Relaxed crystal structures

Sc2Ti2O7 (C2/m), relaxed in PBEsol:
{"group": "C2/m", "cell": {"a": 6.334, "b": 8.86, "c": 5.158, "beta": 100.23}, "sites": [["Sc", "4g", 0, 0.3128, 0], ["Ti", "4i", 0.2552, 0, 0.3944], ["O", "2c", 0, 0, 0.5], ["O", "4i", 0.4322, 0, 0.7321], ["O", "8j", 0.2286, 0.1728, 0.1991]]}
